Relaxed crystal structures

La8Ir4Pd (C2/m), relaxed in r2SCAN:
{"group": "C2/m", "cell": {"a": 17.999, "b": 4.269, "c": 13.124, "beta": 125.79}, "sites": [["La", "4i", 0.0617, 0, 0.6794], ["La", "4i", 0.1795, 0, 0.0375], ["La", "4i", 0.3025, 0, 0.4353], ["La", "4i", 0.4484, 0, 0.802], ["Ir", "4i", 0.1232, 0, 0.3899], ["Ir", "4i", 0.3704, 0, 0.1444], ["Pd", "2a", 0, 0, 0]]}

La8Ir4Pd (I4/mcm), relaxed in r2SCAN:
{"group": "I4/mcm", "cell": {"a": 7.932, "c": 22.358}, "sites": [["La", "8h", 0.1602, 0.6602, 0], ["La", "8f", 0, 0, 0.0942], ["La", "16l", 0.1647, 0.6647, 0.1772], ["Ir", "16l", 0.3612, 0.8612, 0.0962], ["Pd", "4a", 0, 0, 0.25]]}

Ca3La3Au4 (Amm2), relaxed in r2SCAN:
{"group": "Amm2", "cell": {"a": 4.092, "b": 11.815, "c": 11.84}, "sites": [["Ca", "2a", 0, 0, 0], ["Ca", "4e", 0.5, 0.2456, 0.0862], ["La", "2a", 0, 0, 0.6866], ["La", "4d", 0, 0.1572, 0.3378], ["Au", "2b", 0.5, 0, 0.2027], ["Au", "2b", 0.5, 0, 0.48], ["Au", "4e", 0.5, 0.1387, 0.8383]]}

La2Y2As3S (Cmmm), relaxed in r2SCAN:
{"group": "Cmmm", "cell": {"a": 8.458, "b": 11.825, "c": 4.236}, "sites": [["Y", "4g", 0.2567, 0, 0], ["La", "4j", 0, 0.2473, 0.5], ["As", "2c", 0.5, 0, 0.5], ["As", "4e", 0.25, 0.25, 0], ["S", "2d", 0, 0, 0.5]]}

La4As3S (Cmmm), relaxed in LDA:
{"group": "Cmmm", "cell": {"a": 8.47, "b": 11.991, "c": 4.243}, "sites": [["La", "4g", 0.249, 0, 0], ["La", "4j", 0, 0.2492, 0.5], ["As", "2c", 0.5, 0, 0.5], ["As", "4e", 0.25, 0.25, 0], ["S", "2d", 0, 0, 0.5]]}
